Relaxed structures: Zn0.375Cd0.625Se/Zn0.1875Cd0.25Mg0.5625S0.4375Se0.1875Te0.375 on InP(001)

Each layer is strained to the substrate's lattice, and an alloy is one quasirandom cell.

Bulk Zn0.1875Cd0.25Mg0.5625S0.4375Se0.1875Te0.375, strained in its (001) plane (4 Cd, 9 Mg, 7 S, 3 Se, 6 Te and 3 Zn atoms), relaxed in r2SCAN+rVV10:
32
Lattice="8.3226 0 0 0 8.3226 0 0 0 12.1703" pbc="T T T"
Mg 4.058 8.318 0.423
Zn 0.075 0.199 0.679
Cd 4.154 4.132 0.748
Zn 0.028 3.968 0.886
Se 2.086 0.1 2.09
Te 6.226 0.119 2.111
S 2.015 4.025 2.148
S 6.325 4.034 2.133
Cd 2.008 6.174 3.511
Cd 6.302 6.114 3.591
Mg 2.2 2.141 3.705
Mg 6.069 2.269 3.811
S 4.112 2.181 5.268
Te 4.13 6.197 5.321
Te 8.32 2.175 5.354
Te 0.018 6.158 5.47
Mg 4.086 0.228 6.737
Mg 0.129 0.054 7.028
Mg 4.221 3.986 6.958
Zn 8.241 4.12 7.106
Se 2.048 4.033 8.371
S 6.259 4.063 8.435
Te 6.185 0.044 8.512
Se 2.187 0.13 8.48
Mg 6.121 6.019 9.907
Cd 2.173 6.194 9.856
Mg 2.056 2.138 10.087
Mg 6.298 2.247 10.135
S 4.153 2.113 11.35
S 4.204 6.182 11.402
S 0.038 2.153 11.528
Te 8.316 6.182 11.586

A superlattice of the two layers (22 Cd, 12 Mg, 10 S, 28 Se, 10 Te and 14 Zn atoms), relaxed in r2SCAN:
96
Lattice="8.3226 0 0 0 8.3226 0 0 0 36.2766" pbc="T T T"
Cd 4.167 0.186 0.723
Cd 4.132 3.987 0.797
Zn 0.002 0.115 0.893
Cd 0.026 4.078 0.979
Se 2.009 0.168 2.297
Se 6.318 0.165 2.294
Se 2.137 4.035 2.511
Se 6.187 4.027 2.46
Cd 2.06 6.326 3.802
Cd 6.254 6.306 3.782
Zn 2.049 2.037 3.898
Zn 6.27 2.047 3.886
Se 4.163 1.948 5.195
Se 8.318 2.074 5.297
Se 8.313 6.244 5.42
Se 4.163 6.351 5.353
Zn 4.157 0.03 6.717
Zn 8.314 0.025 6.704
Cd 4.156 4.105 6.726
Zn 8.316 4.134 6.709
Se 2.071 0.01 8.039
Se 6.24 0.011 8.038
Se 1.951 4.16 8.176
Se 6.361 4.16 8.175
Cd 2.035 2.033 9.714
Cd 6.281 2.033 9.709
Cd 2.033 6.297 9.725
Cd 6.283 6.299 9.72
Se 4.162 2.063 11.246
Se 4.162 6.247 11.285
Se 8.316 1.938 11.359
Se 8.316 6.38 11.41
Cd 8.305 4.135 12.791
Cd 4.162 0.014 12.896
Zn 8.317 0.029 12.878
Cd 4.182 4.134 12.855
Se 1.952 0.077 14.354
Se 6.368 0.078 14.366
Se 2.057 4.05 14.391
Se 6.271 4.064 14.45
Zn 6.31 2.049 15.834
Zn 2.033 2.065 15.802
Cd 1.972 6.22 15.852
Cd 6.358 6.255 15.911
Se 4.153 2.016 17.068
Se 0.028 2.092 17.279
Se 4.144 6.23 17.315
Se 0.031 6.197 17.616
Mg 4.013 0.027 18.64
Zn 0.084 0.088 18.735
Cd 4.173 4.051 18.761
Zn 0.013 4.033 18.86
S 1.998 4.02 20.143
Se 2.033 0.1 20.221
Te 6.252 0.115 20.183
S 6.341 4.035 20.15
Cd 2.012 6.131 21.562
Cd 6.286 6.096 21.633
Mg 2.18 2.183 21.742
Mg 6.096 2.285 21.835
S 4.12 2.167 23.269
Te 8.319 2.168 23.401
Te 4.127 6.17 23.369
Te 0.009 6.148 23.505
Mg 4.066 0.218 24.743
Mg 4.235 3.945 24.972
Mg 0.111 0.038 25.06
Zn 8.241 4.114 25.132
Se 2.063 4.031 26.368
S 6.253 4.071 26.444
Se 2.179 0.139 26.483
Te 6.159 0.059 26.516
Cd 2.176 6.195 27.839
Mg 6.097 6.033 27.892
Mg 2.058 2.15 28.074
Mg 6.281 2.263 28.126
S 4.148 2.138 29.34
S 4.199 6.182 29.388
S 0.033 2.172 29.489
Te 8.304 6.188 29.539
Mg 4.082 0.003 30.543
Zn 0.069 0.206 30.789
Cd 4.151 4.149 30.924
Zn 0.034 3.985 31.013
Se 2.098 0.117 32.16
Te 6.231 0.13 32.226
S 1.999 4.065 32.319
S 6.346 4.059 32.286
Cd 1.991 6.249 33.645
Cd 6.352 6.143 33.734
Mg 2.231 2.115 33.79
Mg 6.088 2.274 33.929
S 4.123 2.126 35.324
Te 0.03 2.029 35.422
Te 4.146 6.213 35.422
Te 0.037 6.32 35.645
